Relaxed crystal structures

TaNiPd (P4/nmm), relaxed in r2SCAN:
{"group": "P4/nmm", "origin": 2, "cell": {"a": 3.245, "c": 8.201}, "sites": [["Ni", "2c", 0.25, 0.25, 0.0765], ["Ta", "2c", 0.25, 0.25, 0.7693], ["Pd", "2c", 0.25, 0.25, 0.4026]]}

HfNiPd (P4/nmm), relaxed in r2SCAN:
{"group": "P4/nmm", "origin": 2, "cell": {"a": 3.301, "c": 8.487}, "sites": [["Ni", "2c", 0.25, 0.25, 0.0764], ["Hf", "2c", 0.25, 0.25, 0.7691], ["Pd", "2c", 0.25, 0.25, 0.402]]}

WNiPd (Pmmn), relaxed in r2SCAN:
{"group": "Pmmn", "origin": 2, "cell": {"a": 2.7, "b": 3.777, "c": 7.967}, "sites": [["Ni", "2a", 0.25, 0.25, 0.0748], ["W", "2a", 0.25, 0.25, 0.7681], ["Pd", "2a", 0.25, 0.25, 0.4059]]}

WNiPd (Pmmn), relaxed in r2SCAN:
{"group": "Pmmn", "origin": 2, "cell": {"a": 2.712, "b": 7.984, "c": 7.485}, "sites": [["W", "2a", 0.25, 0.25, 0.1071], ["Ni", "4e", 0.25, 0.5833, 0.1172], ["W", "2a", 0.25, 0.25, 0.6417], ["Pd", "4e", 0.25, 0.5818, 0.6336]]}

MoNiPd (Pmmn), relaxed in r2SCAN:
{"group": "Pmmn", "origin": 2, "cell": {"a": 2.69, "b": 7.978, "c": 7.525}, "sites": [["Mo", "2a", 0.25, 0.25, 0.1068], ["Ni", "4e", 0.25, 0.5832, 0.117], ["Mo", "2a", 0.25, 0.25, 0.642], ["Pd", "4e", 0.25, 0.5813, 0.6339]]}

W3Ni4Pd4 (C2/m), relaxed in r2SCAN:
{"group": "C2/m", "cell": {"a": 8.483, "b": 3.743, "c": 9.527, "beta": 103.43}, "sites": [["W", "2a", 0, 0, 0], ["Ni", "4i", 0.7262, 0, 0.0826], ["Ni", "4i", 0.4578, 0, 0.1677], ["W", "4i", 0.1875, 0, 0.2602], ["Pd", "4i", 0.9103, 0, 0.3424], ["Pd", "4i", 0.6378, 0, 0.4472]]}

W3Ni4Pd4 (Immm), relaxed in r2SCAN:
{"group": "Immm", "cell": {"a": 2.694, "b": 3.758, "c": 29.189}, "sites": [["W", "2a", 0, 0, 0], ["Ni", "4i", 0, 0, 0.4567], ["Ni", "4i", 0, 0, 0.0842], ["W", "4i", 0, 0, 0.3721], ["Pd", "4i", 0, 0, 0.1736], ["Pd", "4i", 0, 0, 0.2757]]}

W7Ni8Pd9 (Pmmm), relaxed in r2SCAN:
{"group": "Pmmm", "cell": {"a": 5.409, "b": 3.746, "c": 16.024}, "sites": [["W", "1a", 0, 0, 0], ["W", "1b", 0.5, 0, 0], ["Ni", "4x", 0.2497, 0.5, 0.0791], ["Ni", "2q", 0, 0, 0.1548], ["Ni", "2s", 0.5, 0, 0.1534], ["W", "4x", 0.2512, 0.5, 0.2318], ["Pd", "2q", 0, 0, 0.3202], ["Pd", "2s", 0.5, 0, 0.3158], ["Pd", "4x", 0.2464, 0.5, 0.4136], ["W", "1c", 0, 0, 0.5], ["Pd", "1d", 0.5, 0, 0.5]]}

W2Ni2Pd3 (Immm), relaxed in r2SCAN:
{"group": "Immm", "cell": {"a": 2.715, "b": 3.794, "c": 18.691}, "sites": [["Pd", "2a", 0, 0, 0], ["Pd", "4i", 0, 0, 0.4214], ["W", "4i", 0, 0, 0.1517], ["Ni", "4i", 0, 0, 0.2811]]}

W3Ni4Pd5 (Pmmm), relaxed in r2SCAN:
{"group": "Pmmm", "cell": {"a": 2.697, "b": 3.782, "c": 15.925}, "sites": [["W", "1a", 0, 0, 0], ["Ni", "2t", 0.5, 0.5, 0.0794], ["Ni", "2q", 0, 0, 0.154], ["W", "2t", 0.5, 0.5, 0.2335], ["Pd", "2q", 0, 0, 0.3175], ["Pd", "2t", 0.5, 0.5, 0.4079], ["Pd", "1c", 0, 0, 0.5]]}

W4Ni6Pd5 (Immm), relaxed in r2SCAN:
{"group": "Immm", "cell": {"a": 2.686, "b": 3.734, "c": 39.655}, "sites": [["Pd", "2a", 0, 0, 0], ["Pd", "4i", 0, 0, 0.4625], ["Pd", "4i", 0, 0, 0.0743], ["W", "4i", 0, 0, 0.3916], ["Ni", "4i", 0, 0, 0.1404], ["Ni", "4i", 0, 0, 0.3295], ["W", "4i", 0, 0, 0.2027], ["Ni", "4i", 0, 0, 0.2655]]}

W5Ni6Pd7 (Pmmm), relaxed in r2SCAN:
{"group": "Pmmm", "cell": {"a": 8.09, "b": 3.762, "c": 15.996}, "sites": [["W", "1a", 0, 0, 0], ["W", "2i", 0.3335, 0, 0], ["Ni", "4x", 0.1665, 0.5, 0.0791], ["Ni", "2t", 0.5, 0.5, 0.0791], ["Ni", "2q", 0, 0, 0.1546], ["Ni", "4w", 0.3334, 0, 0.1538], ["W", "4x", 0.1661, 0.5, 0.232], ["W", "2t", 0.5, 0.5, 0.2325], ["Pd", "2q", 0, 0, 0.3201], ["Pd", "4w", 0.3347, 0, 0.3169], ["Pd", "4x", 0.164, 0.5, 0.413], ["Pd", "2t", 0.5, 0.5, 0.4083], ["W", "1c", 0, 0, 0.5], ["Pd", "2j", 0.329, 0, 0.5]]}
